Relaxed structures from a DFT study of Ta on Rh's site at the 1/2⟨110⟩ 60° dislocation in Rh (Fm-3m)

They can include metastable forms and reference structures, such as a clean host or a free molecule. Learned potentials proposed many of the starting structures, and made any amorphous part.

The defect in the dipole's cell (Rh629Ta), relaxed in PBEsol with the first 429 atoms held:
630
Lattice="40.6923 0 -0.6684 1.2043 26.2167 0.6924 0 0 8.0214" pbc="T T T"
Rh 19.523 1.009 -0.283
Rh 21.156 3.115 -0.21
Rh 19.806 7.525 -0.113
Rh 23.121 18.385 0.141
Rh 27.5 18.365 0.097
Rh 2.021 7.829 0.24
Rh 25.531 20.588 0.215
Rh 30.449 20.615 0.274
Rh 27.092 22.721 0.34
Rh 22.22 22.829 0.285
Rh 23.88 24.935 0.37
Rh 31.973 22.773 0.484
Rh 35.343 20.712 0.672
Rh 36.815 22.917 0.705
Rh 2.701 1.299 0.774
Rh 40.088 20.876 0.786
Rh 41.566 23.092 0.764
Rh 7.524 1.367 0.937
Rh 4.237 3.482 0.891
Rh 40.325 14.306 0.942
Rh 38.699 18.637 0.91
Rh 17.13 1.117 1.041
Rh 12.33 1.321 1.006
Rh 9.119 3.534 1.036
Rh 37.264 16.377 1.008
Rh 21.91 0.917 1.071
Rh 18.78 3.206 1.115
Rh 13.991 3.427 1.091
Rh 5.761 5.64 1.101
Rh 34.191 18.426 1.138
Rh 20.435 5.313 1.179
Rh 15.682 5.508 1.171
Rh 10.679 5.668 1.161
Rh 17.535 7.624 1.223
Rh 13.092 7.872 1.235
Rh 8.712 7.89 1.279
Rh 19.139 9.757 1.275
Rh 14.644 9.988 1.295
Rh 10.167 10.113 1.344
Rh 20.701 11.896 1.32
Rh 16.198 12.118 1.341
Rh 4.257 7.856 1.431
Rh 5.706 10.07 1.444
Rh 7.198 12.293 1.428
Rh 11.697 12.292 1.371
Rh 22.263 14.033 1.359
Rh 17.765 14.255 1.383
Rh 13.247 14.443 1.402
Rh 8.709 14.504 1.432
Rh 23.808 16.174 1.398
Rh 19.325 16.389 1.43
Rh 14.805 16.59 1.442
Rh 29.72 18.397 1.384
Rh 2.382 25.305 1.436
Rh 2.685 12.212 1.54
Rh 4.172 14.444 1.496
Rh 1.112 16.556 1.548
Rh 5.676 16.668 1.478
Rh 10.244 16.691 1.451
Rh 25.307 18.332 1.461
Rh 20.916 18.511 1.486
Rh 16.405 18.732 1.489
Rh 2.59 18.792 1.498
Rh 7.199 18.879 1.478
Rh 11.812 18.861 1.483
Rh 22.987 20.644 1.546
Rh 18.137 20.854 1.539
Rh 4.077 21.012 1.474
Rh 13.427 21.012 1.526
Rh 8.749 21.069 1.501
Rh 5.6 23.218 1.488
Rh 7.151 25.407 1.544
Rh 1.209 9.975 1.613
Rh 28.017 20.592 1.568
Rh 24.642 22.739 1.644
Rh 19.818 22.943 1.608
Rh 15.054 23.141 1.586
Rh 10.326 23.24 1.551
Rh 11.919 25.398 1.622
Rh 32.883 20.661 1.745
Rh 29.538 22.744 1.726
Rh 26.279 24.889 1.735
Rh 21.478 25.03 1.687
Rh 16.687 25.248 1.658
Rh 34.413 22.821 1.972
Rh 0.304 1.219 2.051
Rh 1.797 3.434 2.077
Rh 37.731 20.793 2.1
Rh 39.194 23.009 2.075
Rh 40.692 25.222 2.07
Rh 5.11 1.342 2.204
Rh 40.986 18.722 2.196
Rh 9.931 1.367 2.315
Rh 6.673 3.512 2.323
Rh 3.327 5.594 2.303
Rh 41.111 12.137 2.288
Rh 39.531 16.474 2.272
Rh 36.434 18.532 2.334
Rh 19.523 1.009 2.391
Rh 14.732 1.227 2.363
Rh 16.392 3.313 2.441
Rh 11.568 3.517 2.406
Rh 21.156 3.115 2.464
Rh 18.073 5.403 2.511
Rh 13.223 5.612 2.504
Rh 8.193 5.663 2.482
Rh 19.806 7.525 2.561
Rh 15.296 7.746 2.563
Rh 10.905 7.923 2.589
Rh 16.886 9.868 2.619
Rh 31.955 18.4 2.62
Rh 6.492 7.859 2.666
Rh 7.936 10.096 2.723
Rh 12.404 10.082 2.652
Rh 18.446 12.002 2.666
Rh 13.949 12.223 2.691
Rh 9.446 12.31 2.731
Rh 20.013 14.139 2.709
Rh 15.511 14.36 2.73
Rh 4.946 12.263 2.812
Rh 6.442 14.485 2.795
Rh 10.978 14.492 2.751
Rh 21.568 16.268 2.755
Rh 17.072 16.499 2.775
Rh 3.393 16.621 2.843
Rh 7.96 16.694 2.798
Rh 12.528 16.655 2.783
Rh 23.121 18.385 2.815
Rh 27.5 18.365 2.771
Rh 18.676 18.633 2.826
Rh 4.893 18.845 2.82
Rh 14.114 18.809 2.823
Rh 9.506 18.885 2.816
Rh 1.739 20.95 2.801
Rh 6.413 21.054 2.822
Rh 3.238 23.165 2.794
Rh 4.764 25.371 2.82
Rh 2.021 7.829 2.913
Rh 3.464 10.04 2.855
Rh 1.901 14.385 2.884
Rh 25.531 20.588 2.889
Rh 30.449 20.615 2.948
Rh 20.527 20.749 2.879
Rh 15.775 20.943 2.871
Rh 11.086 21.055 2.852
Rh 17.43 23.051 2.935
Rh 7.963 23.243 2.859
Rh 12.687 23.206 2.908
Rh 9.538 25.418 2.928
Rh 27.092 22.721 3.014
Rh 22.22 22.829 2.959
Rh 23.88 24.935 3.044
Rh 19.08 25.14 3.009
Rh 14.3 25.339 2.979
Rh 31.973 22.773 3.157
Rh 35.343 20.712 3.346
Rh 2.701 1.299 3.447
Rh 36.815 22.917 3.379
Rh 41.566 23.092 3.438
Rh 40.088 20.876 3.459
Rh 7.524 1.367 3.611
Rh 4.237 3.482 3.565
Rh 40.325 14.306 3.616
Rh 38.699 18.637 3.584
Rh 21.91 0.917 3.744
Rh 17.13 1.117 3.714
Rh 12.33 1.321 3.679
Rh 9.119 3.534 3.71
Rh 37.264 16.377 3.682
Rh 18.78 3.206 3.788
Rh 13.991 3.427 3.765
Rh 15.682 5.508 3.845
Rh 5.761 5.64 3.775
Rh 10.679 5.668 3.835
Rh 34.191 18.426 3.811
Rh 20.435 5.313 3.852
Rh 17.535 7.624 3.897
Rh 13.092 7.872 3.909
Rh 19.139 9.757 3.949
Rh 8.712 7.89 3.953
Rh 14.644 9.988 3.969
Rh 10.167 10.113 4.018
Rh 20.7 11.896 3.994
Rh 16.198 12.118 4.015
Rh 11.697 12.292 4.044
Rh 22.263 14.033 4.033
Rh 4.257 7.856 4.105
Rh 5.706 10.07 4.117
Rh 7.198 12.293 4.102
Rh 17.765 14.255 4.057
Rh 13.247 14.443 4.076
Rh 8.709 14.504 4.106
Rh 23.808 16.174 4.072
Rh 19.325 16.389 4.104
Rh 14.805 16.59 4.116
Rh 10.244 16.691 4.125
Rh 25.307 18.332 4.135
Rh 29.72 18.397 4.058
Rh 4.077 21.012 4.148
Rh 2.382 25.305 4.11
Rh 2.685 12.212 4.213
Rh 4.172 14.444 4.17
Rh 1.112 16.556 4.222
Rh 5.676 16.668 4.152
Rh 20.916 18.511 4.16
Rh 16.405 18.732 4.162
Rh 2.59 18.792 4.172
Rh 7.199 18.879 4.152
Rh 11.812 18.861 4.156
Rh 22.987 20.644 4.22
Rh 28.017 20.592 4.242
Rh 18.137 20.854 4.213
Rh 13.427 21.012 4.2
Rh 8.749 21.069 4.175
Rh 5.6 23.218 4.161
Rh 10.326 23.24 4.225
Rh 7.151 25.407 4.217
Rh 1.209 9.975 4.286
Rh 24.642 22.739 4.318
Rh 19.818 22.943 4.282
Rh 15.054 23.141 4.26
Rh 16.687 25.248 4.332
Rh 11.919 25.398 4.295
Rh 32.883 20.661 4.419
Rh 29.538 22.744 4.4
Rh 26.279 24.889 4.408
Rh 21.478 25.03 4.36
Rh 34.413 22.821 4.646
Rh 0.304 1.219 4.725
Rh 39.194 23.009 4.749
Rh 40.692 25.222 4.744
Rh 1.797 3.434 4.751
Rh 37.731 20.793 4.774
Rh 5.11 1.342 4.877
Rh 39.531 16.474 4.946
Rh 40.986 18.722 4.87
Rh 14.732 1.227 5.036
Rh 9.931 1.367 4.989
Rh 6.672 3.512 4.996
Rh 3.327 5.594 4.977
Rh 41.111 12.137 4.962
Rh 36.434 18.532 5.008
Rh 19.523 1.009 5.065
Rh 21.156 3.115 5.138
Rh 16.392 3.313 5.115
Rh 11.568 3.517 5.079
Rh 18.073 5.403 5.184
Rh 13.223 5.612 5.177
Rh 8.193 5.663 5.156
Rh 19.806 7.525 5.234
Rh 15.296 7.746 5.237
Rh 6.492 7.859 5.34
Rh 10.905 7.923 5.263
Rh 16.886 9.868 5.293
Rh 12.404 10.082 5.325
Rh 18.446 12.002 5.34
Rh 31.955 18.4 5.294
Rh 7.936 10.096 5.397
Rh 13.949 12.223 5.365
Rh 9.446 12.31 5.404
Rh 20.013 14.139 5.382
Rh 15.511 14.36 5.403
Rh 10.978 14.492 5.425
Rh 21.568 16.268 5.429
Rh 17.072 16.499 5.448
Rh 27.5 18.365 5.445
Rh 3.464 10.04 5.529
Rh 4.946 12.263 5.486
Rh 6.442 14.485 5.469
Rh 3.393 16.621 5.517
Rh 7.96 16.694 5.472
Rh 12.528 16.655 5.456
Rh 23.121 18.385 5.488
Rh 18.676 18.633 5.5
Rh 4.893 18.845 5.494
Rh 14.114 18.809 5.497
Rh 9.506 18.885 5.49
Rh 1.739 20.95 5.475
Rh 15.775 20.943 5.544
Rh 6.413 21.054 5.496
Rh 11.086 21.055 5.526
Rh 3.238 23.165 5.468
Rh 7.963 23.243 5.533
Rh 4.764 25.371 5.494
Rh 2.021 7.829 5.587
Rh 1.901 14.385 5.557
Rh 25.531 20.588 5.563
Rh 30.449 20.615 5.622
Rh 20.527 20.749 5.552
Rh 22.22 22.829 5.633
Rh 17.43 23.051 5.608
Rh 12.687 23.206 5.582
Rh 9.538 25.418 5.602
Rh 27.091 22.721 5.688
Rh 23.88 24.935 5.718
Rh 19.08 25.14 5.682
Rh 14.3 25.339 5.653
Rh 31.973 22.773 5.831
Rh 35.343 20.712 6.02
Rh 2.701 1.299 6.121
Rh 40.088 20.876 6.133
Rh 36.815 22.917 6.052
Rh 41.566 23.092 6.112
Rh 4.237 3.482 6.239
Rh 7.524 1.367 6.284
Rh 40.325 14.306 6.29
Rh 38.699 18.637 6.258
Rh 21.91 0.917 6.418
Rh 17.13 1.117 6.388
Rh 12.33 1.321 6.353
Rh 13.991 3.427 6.438
Rh 9.119 3.534 6.383
Rh 5.761 5.64 6.449
Rh 37.264 16.377 6.356
Rh 18.78 3.206 6.462
Rh 20.435 5.313 6.526
Rh 15.682 5.508 6.518
Rh 10.679 5.668 6.509
Rh 34.191 18.426 6.485
Rh 17.535 7.624 6.571
Rh 8.712 7.89 6.627
Rh 13.092 7.872 6.583
Rh 19.139 9.757 6.622
Rh 14.644 9.988 6.643
Rh 10.167 10.113 6.691
Rh 20.701 11.896 6.667
Rh 16.198 12.118 6.689
Rh 11.697 12.292 6.718
Rh 22.263 14.033 6.706
Rh 17.765 14.255 6.731
Rh 23.808 16.174 6.746
Rh 29.72 18.397 6.731
Rh 4.257 7.856 6.778
Rh 5.706 10.071 6.791
Rh 7.198 12.293 6.775
Rh 4.172 14.444 6.843
Rh 13.247 14.443 6.75
Rh 8.709 14.504 6.78
Rh 19.325 16.389 6.778
Rh 14.805 16.59 6.79
Rh 5.676 16.668 6.826
Rh 10.244 16.691 6.799
Rh 25.307 18.332 6.808
Rh 20.916 18.511 6.834
Rh 16.405 18.732 6.836
Rh 2.59 18.792 6.846
Rh 7.199 18.879 6.826
Rh 11.812 18.861 6.83
Rh 4.077 21.012 6.821
Rh 8.749 21.069 6.848
Rh 5.6 23.218 6.835
Rh 2.382 25.305 6.784
Rh 2.685 12.212 6.887
Rh 1.112 16.556 6.895
Rh 22.987 20.644 6.893
Rh 28.017 20.592 6.915
Rh 18.137 20.854 6.886
Rh 13.427 21.012 6.874
Rh 15.054 23.141 6.934
Rh 10.326 23.24 6.898
Rh 7.151 25.407 6.891
Rh 1.209 9.975 6.96
Rh 24.642 22.739 6.991
Rh 19.818 22.943 6.956
Rh 21.478 25.03 7.035
Rh 16.687 25.248 7.006
Rh 11.919 25.398 6.969
Rh 32.883 20.661 7.092
Rh 29.538 22.743 7.074
Rh 26.279 24.889 7.082
Rh 34.413 22.821 7.319
Rh 0.304 1.219 7.398
Rh 1.797 3.434 7.424
Rh 37.731 20.793 7.447
Rh 39.194 23.009 7.422
Rh 40.692 25.222 7.417
Rh 40.986 18.722 7.544
Rh 5.11 1.342 7.551
Rh 41.111 12.137 7.635
Rh 39.531 16.474 7.62
Rh 14.732 1.227 7.71
Rh 9.931 1.367 7.662
Rh 6.672 3.512 7.67
Rh 3.327 5.594 7.651
Rh 36.434 18.532 7.681
Rh 16.392 3.313 7.788
Rh 11.568 3.517 7.753
Rh 8.193 5.663 7.829
Rh 18.073 5.403 7.858
Rh 13.223 5.612 7.851
Rh 15.296 7.746 7.911
Rh 10.905 7.924 7.936
Rh 6.492 7.859 8.014
Rh 16.886 9.868 7.967
Rh 12.404 10.082 7.999
Rh 18.446 12.002 8.014
Rh 13.949 12.223 8.038
Rh 31.955 18.4 7.967
Rh 7.936 10.096 8.07
Rh 9.446 12.31 8.078
Rh 20.013 14.139 8.057
Rh 15.511 14.36 8.078
Rh 6.442 14.485 8.143
Rh 10.978 14.492 8.1
Rh 21.568 16.268 8.102
Rh 17.072 16.499 8.123
Rh 7.96 16.694 8.146
Rh 12.528 16.655 8.131
Rh 1.739 20.95 8.149
Rh 3.238 23.165 8.142
Rh 3.464 10.04 8.202
Rh 4.946 12.263 8.16
Rh 1.901 14.385 8.232
Rh 3.393 16.621 8.191
Rh 18.676 18.633 8.174
Rh 4.893 18.845 8.168
Rh 14.114 18.809 8.171
Rh 9.506 18.885 8.164
Rh 20.527 20.749 8.227
Rh 15.775 20.943 8.219
Rh 6.413 21.054 8.171
Rh 11.086 21.055 8.2
Rh 7.963 23.243 8.207
Rh 4.764 25.371 8.168
Rh 17.43 23.051 8.283
Rh 12.687 23.206 8.256
Rh 14.3 25.339 8.327
Rh 9.538 25.418 8.276
Rh 19.08 25.14 8.357
Rh 39.641 9.879 -0.3
Rh 29.058 0.844 -0.17
Rh 24.288 0.857 -0.247
Rh 25.88 3.014 -0.177
Rh 22.781 5.243 -0.15
Rh 38.211 7.618 -0.2
Rh 35.101 9.699 -0.172
Rh 36.582 11.95 -0.235
Rh 33.526 14.047 -0.164
Rh 33.832 0.943 -0.058
Rh 30.61 3.033 -0.111
Rh 35.336 3.162 -0.057
Rh 27.458 5.186 -0.125
Rh 32.138 5.234 -0.098
Rh 36.816 5.38 -0.079
Rh 24.391 7.395 -0.105
Rh 29.002 7.377 -0.101
Rh 33.63 7.462 -0.121
Rh 25.966 9.564 -0.076
Rh 30.53 9.595 -0.102
Rh 21.405 9.667 -0.066
Rh 27.503 11.751 -0.056
Rh 32.038 11.812 -0.118
Rh 38.602 1.123 0.007
Rh 40.09 3.337 0.003
Rh 22.963 11.814 -0.026
Rh 24.513 13.965 0.006
Rh 29.012 13.969 -0.049
Rh 26.045 16.143 0.033
Rh 28.684 24.887 0.438
Rh 33.509 24.953 0.602
Rh 0.868 5.543 0.703
Rh 38.303 25.13 0.701
Rh 40.472 7.723 1.048
Rh 38.847 12.044 1.031
Rh 26.67 0.835 1.121
Rh 23.522 3.049 1.141
Rh 37.374 9.78 1.109
Rh 35.794 14.119 1.095
Rh 31.446 0.884 1.229
Rh 28.225 2.989 1.188
Rh 25.124 5.201 1.197
Rh 29.794 5.195 1.228
Rh 34.473 5.304 1.248
Rh 22.094 7.447 1.226
Rh 26.699 7.37 1.234
Ta 31.316 7.405 1.231
Rh 35.924 7.535 1.185
Rh 32.821 9.638 1.207
Rh 34.323 11.894 1.164
Rh 31.266 13.991 1.238
Rh 32.747 16.216 1.196
Rh 36.213 1.032 1.311
Rh 32.973 3.084 1.256
Rh 37.71 3.246 1.306
Rh 39.175 5.461 1.281
Rh 23.681 9.602 1.267
Rh 28.249 9.562 1.252
Rh 25.233 11.764 1.299
Rh 29.768 11.775 1.256
Rh 26.764 13.946 1.32
Rh 28.275 16.162 1.327
Rh 31.099 24.912 1.845
Rh 35.907 25.032 1.999
Rh 24.288 0.857 2.428
Rh 39.641 9.879 2.373
Rh 36.583 11.95 2.441
Rh 38.06 14.213 2.351
Rh 35.003 16.281 2.438
Rh 29.059 0.845 2.506
Rh 25.88 3.014 2.499
Rh 22.782 5.243 2.523
Rh 27.458 5.186 2.549
Rh 38.211 7.618 2.47
Rh 35.102 9.701 2.501
Rh 33.526 14.047 2.512
Rh 33.831 0.943 2.612
Rh 30.61 3.033 2.562
Rh 35.336 3.162 2.617
Rh 32.137 5.234 2.576
Rh 36.816 5.379 2.595
Rh 24.391 7.395 2.565
Rh 29.001 7.377 2.573
Rh 33.63 7.463 2.552
Rh 25.966 9.563 2.598
Rh 30.531 9.593 2.57
Rh 21.405 9.667 2.607
Rh 22.963 11.814 2.647
Rh 27.503 11.751 2.618
Rh 32.038 11.813 2.555
Rh 29.012 13.968 2.621
Rh 30.506 16.186 2.607
Rh 38.602 1.123 2.68
Rh 40.09 3.337 2.676
Rh 24.513 13.965 2.68
Rh 26.045 16.143 2.706
Rh 28.685 24.887 3.112
Rh 33.508 24.953 3.275
Rh 0.868 5.543 3.376
Rh 38.302 25.13 3.375
Rh 40.471 7.723 3.724
Rh 38.847 12.045 3.705
Rh 26.672 0.837 3.795
Rh 23.52 3.049 3.815
Rh 37.378 9.783 3.783
Rh 34.31 11.869 3.838
Rh 35.793 14.118 3.769
Rh 31.445 0.88 3.902
Rh 28.247 3.013 3.862
Rh 32.986 3.066 3.942
Rh 25.119 5.198 3.871
Rh 29.8 5.205 3.902
Rh 34.472 5.303 3.926
Rh 22.096 7.448 3.902
Rh 26.677 7.372 3.919
Rh 31.318 7.41 3.883
Rh 35.944 7.532 3.869
Rh 23.68 9.603 3.94
Rh 28.249 9.563 3.93
Rh 32.816 9.63 3.881
Rh 29.76 11.796 3.941
Rh 31.267 13.997 3.912
Rh 32.747 16.217 3.869
Rh 36.215 1.03 3.984
Rh 37.712 3.245 3.978
Rh 39.177 5.46 3.954
Rh 25.231 11.765 3.971
Rh 26.763 13.947 3.993
Rh 28.275 16.16 4.002
Rh 31.099 24.911 4.519
Rh 35.906 25.034 4.674
Rh 39.643 9.88 5.047
Rh 38.059 14.212 5.025
Rh 24.29 0.858 5.101
Rh 38.211 7.617 5.146
Rh 36.58 11.949 5.114
Rh 35.003 16.28 5.112
Rh 29.059 0.848 5.179
Rh 25.884 3.015 5.172
Rh 30.615 3.039 5.236
Rh 22.779 5.242 5.197
Rh 27.462 5.19 5.222
Rh 32.138 5.241 5.25
Rh 24.392 7.396 5.241
Rh 29.008 7.38 5.246
Rh 33.623 7.46 5.227
Rh 30.531 9.589 5.245
Rh 35.099 9.695 5.175
Rh 32.036 11.809 5.228
Rh 33.527 14.043 5.184
Rh 33.831 0.944 5.288
Rh 35.345 3.16 5.291
Rh 36.822 5.374 5.269
Rh 25.961 9.57 5.272
Rh 21.405 9.668 5.281
Rh 22.963 11.814 5.321
Rh 27.496 11.754 5.292
Rh 29.012 13.969 5.297
Rh 30.506 16.189 5.281
Rh 38.602 1.123 5.354
Rh 40.09 3.337 5.35
Rh 24.513 13.965 5.353
Rh 26.044 16.143 5.38
Rh 28.685 24.888 5.786
Rh 33.509 24.952 5.95
Rh 38.304 25.13 6.049
Rh 0.87 5.543 6.051
Rh 40.471 7.723 6.395
Rh 38.846 12.044 6.378
Rh 35.793 14.118 6.442
Rh 26.672 0.837 6.468
Rh 23.521 3.049 6.489
Rh 28.248 3.013 6.539
Rh 25.119 5.198 6.545
Rh 35.943 7.533 6.52
Rh 37.377 9.783 6.456
Rh 34.309 11.869 6.515
Rh 32.748 16.217 6.543
Rh 31.445 0.879 6.576
Rh 32.984 3.065 6.593
Rh 29.8 5.205 6.575
Rh 34.473 5.304 6.591
Rh 39.177 5.46 6.63
Rh 22.096 7.447 6.573
Rh 26.678 7.371 6.571
Rh 31.317 7.41 6.599
Rh 23.68 9.603 6.616
Rh 28.249 9.563 6.595
Rh 32.815 9.63 6.555
Rh 25.231 11.765 6.648
Rh 29.762 11.797 6.594
Rh 31.267 13.997 6.585
Rh 36.215 1.03 6.66
Rh 37.711 3.245 6.655
Rh 26.763 13.947 6.669
Rh 28.275 16.16 6.674
Rh 31.098 24.911 7.193
Rh 35.906 25.034 7.345
Rh 38.06 14.213 7.698
Rh 35.003 16.281 7.785
Rh 30.506 16.186 7.955

The defect in the perfect supercell (Rh242Ta), relaxed in PBEsol with the first 39 atoms held:
243
Lattice="20.8401 0 1.3369 11.5778 19.6482 1.3369 0 0 8.0214" pbc="T T T"
Rh 6.947 6.549 1.337
Rh 8.49 8.733 1.337
Rh 7.719 4.366 2.674
Rh 9.262 6.549 2.674
Rh 6.175 8.733 2.674
Rh 10.806 8.733 2.674
Rh 24.699 8.733 2.674
Rh 16.981 10.916 2.674
Rh 21.612 10.916 2.674
Rh 18.525 13.099 2.674
Rh 20.068 15.282 2.674
Rh 6.947 6.549 4.011
Rh 8.49 8.733 4.011
Rh 19.296 10.916 4.011
Rh 20.84 13.099 4.011
Rh 7.719 4.366 5.348
Rh 9.262 6.549 5.348
Rh 6.175 8.733 5.348
Rh 10.806 8.733 5.348
Rh 24.699 8.733 5.348
Rh 16.981 10.916 5.348
Rh 21.612 10.916 5.348
Rh 18.525 13.099 5.348
Rh 20.068 15.282 5.348
Rh 6.947 6.549 6.685
Rh 8.49 8.733 6.685
Rh 19.296 10.916 6.685
Rh 20.84 13.099 6.685
Rh 7.719 4.366 8.021
Rh 9.262 6.549 8.021
Rh 6.175 8.733 8.021
Rh 10.806 8.733 8.021
Rh 24.699 8.733 8.021
Rh 16.981 10.916 8.021
Rh 21.612 10.916 8.021
Rh 18.525 13.099 8.021
Rh 20.068 15.282 8.021
Rh 19.296 10.916 9.358
Rh 20.84 13.099 9.358
Rh 2.342 0 1.347
Rh 6.946 0 1.338
Rh 11.572 -0.001 1.335
Rh 16.198 0.001 1.337
Rh 3.864 2.186 1.337
Rh 8.491 2.183 1.336
Rh 13.122 2.182 1.337
Rh 17.748 2.192 1.338
Rh 5.405 4.368 1.337
Rh 10.033 4.367 1.337
Rh 14.666 4.367 1.337
Rh 11.577 6.55 1.337
Rh 16.207 6.555 1.335
Rh 13.122 8.732 1.336
Rh 10.034 10.914 1.337
Rh 14.665 10.917 1.336
Rh 11.58 13.093 1.335
Rh 13.121 15.282 1.337
Rh 4.637 0 2.675
Rh 9.261 -0.001 2.675
Rh 13.866 0.001 2.685
Rh 18.525 0.001 2.652
Rh 1.544 2.18 2.673
Rh 6.179 2.185 2.673
Rh 10.803 2.185 2.673
Rh 15.436 2.183 2.678
Rh 20.066 2.18 2.673
Rh 3.088 4.367 2.674
Rh 12.348 4.368 2.673
Rh 16.971 4.392 2.685
Rh 21.611 4.365 2.672
Rh 4.632 6.55 2.674
Rh 13.891 6.552 2.673
Rh 18.525 6.554 2.673
Rh 23.156 6.55 2.674
Rh 15.437 8.733 2.675
Rh 20.069 8.735 2.674
Rh 7.718 10.914 2.674
Rh 12.35 10.915 2.675
Rh 26.242 10.914 2.674
Rh 9.261 13.094 2.674
Rh 13.896 13.097 2.673
Rh 23.154 13.098 2.675
Rh 27.787 13.095 2.676
Rh 10.815 15.257 2.685
Rh 15.439 15.281 2.673
Rh 24.695 15.281 2.675
Rh 29.33 15.279 2.674
Rh 12.35 17.464 2.678
Rh 16.983 17.464 2.673
Rh 21.61 17.464 2.674
Rh 26.24 17.465 2.674
Rh 30.877 17.456 2.674
Rh 2.343 0 4
Rh 6.948 0.001 4.01
Rh 11.572 0 4.01
Rh 16.206 0.003 4.011
Rh 3.864 2.187 4.01
Rh 8.491 2.184 4.011
Rh 13.117 2.189 4.01
Rh 17.748 2.185 4.011
Rh 5.405 4.368 4.011
Rh 10.034 4.368 4.011
Rh 14.658 4.37 4.011
Rh 19.293 4.365 4.01
Rh 11.577 6.551 4.011
Rh 16.207 6.555 4.011
Rh 20.84 6.55 4.01
Rh 13.12 8.734 4.011
Rh 17.753 8.737 4.011
Rh 22.384 8.733 4.011
Rh 10.034 10.912 4.011
Rh 14.666 10.915 4.011
Rh 23.927 10.916 4.011
Rh 11.58 13.094 4.011
Rh 16.21 13.098 4.011
Rh 25.471 13.098 4.012
Rh 13.129 15.279 4.011
Rh 17.753 15.281 4.011
Rh 22.382 15.281 4.011
Rh 27.015 15.283 4.009
Rh 14.67 17.46 4.011
Rh 19.296 17.464 4.011
Rh 23.923 17.462 4.011
Rh 28.561 17.469 4.012
Rh 11.581 19.646 4.011
Rh 0.011 -0.001 5.348
Rh 4.637 0.001 5.349
Rh 9.263 0 5.347
Rh 13.868 0.001 5.337
Rh 1.547 2.184 5.347
Rh 6.177 2.184 5.348
Rh 10.804 2.185 5.348
Rh 15.437 2.184 5.344
Rh 20.066 2.18 5.346
Rh 3.092 4.368 5.346
Rh 12.348 4.368 5.349
Rh 16.972 4.392 5.337
Rh 21.611 4.366 5.349
Rh 4.633 6.551 5.347
Rh 13.891 6.552 5.349
Rh 18.526 6.555 5.348
Rh 23.156 6.551 5.347
Rh 15.437 8.733 5.346
Rh 20.069 8.735 5.347
Rh 7.718 10.914 5.348
Rh 12.35 10.915 5.347
Rh 26.243 10.915 5.348
Rh 9.262 13.094 5.348
Rh 13.896 13.097 5.349
Rh 23.155 13.099 5.348
Rh 27.787 13.099 5.348
Rh 10.816 15.257 5.337
Rh 15.439 15.281 5.349
Rh 24.699 15.282 5.348
Rh 29.334 15.284 5.348
Rh 12.351 17.466 5.343
Rh 16.984 17.464 5.349
Rh 21.608 17.463 5.348
Rh 26.243 17.469 5.348
Rh 30.878 17.464 5.348
Rh 18.524 0 5.37
Rh 2.321 0.001 6.684
Rh 6.947 0 6.685
Rh 11.573 0 6.687
Rh 16.199 0.001 6.685
Rh 3.859 2.184 6.684
Rh 8.49 2.182 6.684
Rh 13.122 2.182 6.684
Rh 17.75 2.193 6.684
Rh 5.404 4.367 6.685
Rh 10.033 4.367 6.685
Rh 14.666 4.367 6.685
Rh 19.297 4.37 6.685
Rh 11.577 6.55 6.685
Rh 16.207 6.556 6.686
Rh 20.84 6.554 6.683
Rh 13.122 8.731 6.685
Rh 17.753 8.735 6.685
Rh 22.385 8.735 6.684
Rh 10.034 10.914 6.685
Rh 14.665 10.917 6.685
Rh 23.928 10.916 6.685
Rh 11.58 13.093 6.687
Rh 16.21 13.099 6.685
Rh 25.471 13.099 6.684
Rh 13.121 15.282 6.684
Rh 17.753 15.282 6.685
Rh 22.382 15.281 6.684
Rh 27.016 15.283 6.686
Rh 14.665 17.466 6.685
Rh 19.296 17.466 6.685
Rh 23.923 17.463 6.685
Rh 28.561 17.469 6.685
Rh 0.01 0 8.021
Rh 4.636 0 8.02
Rh 9.262 0 8.021
Rh 13.887 -0.001 8.022
Ta 18.525 0 8.021
Rh 1.547 2.185 8.021
Rh 6.176 2.184 8.021
Rh 10.805 2.184 8.021
Rh 15.436 2.184 8.021
Rh 20.072 2.188 8.02
Rh 3.091 4.368 8.023
Rh 12.349 4.367 8.021
Rh 16.98 4.372 8.021
Rh 21.629 4.39 8.021
Rh 13.893 6.549 8.021
Rh 18.525 6.55 8.021
Rh 4.633 6.551 8.022
Rh 23.157 6.552 8.021
Rh 15.437 8.735 8.021
Rh 20.069 8.734 8.021
Rh 7.718 10.915 8.022
Rh 12.35 10.914 8.021
Rh 26.244 10.916 8.021
Rh 9.262 13.1 8.022
Rh 13.894 13.1 8.022
Rh 23.154 13.098 8.021
Rh 27.788 13.096 8.021
Rh 10.806 15.277 8.022
Rh 15.438 15.282 8.022
Rh 24.695 15.281 8.02
Rh 29.331 15.279 8.022
Rh 12.351 17.465 8.022
Rh 16.982 17.464 8.022
Rh 21.61 17.464 8.022
Rh 26.24 17.464 8.022
Rh 30.879 17.457 8.021
Rh 19.296 4.37 9.358
Rh 20.839 6.553 9.359
Rh 17.753 8.735 9.358
Rh 22.383 8.734 9.359
Rh 23.929 10.918 9.358
Rh 16.21 13.099 9.358
Rh 25.47 13.097 9.359
Rh 17.754 15.282 9.358
Rh 22.383 15.281 9.358
Rh 26.998 15.259 9.359
Rh 14.665 17.466 9.359
Rh 19.297 17.466 9.359
Rh 23.928 17.465 9.359
Rh 28.555 17.461 9.36
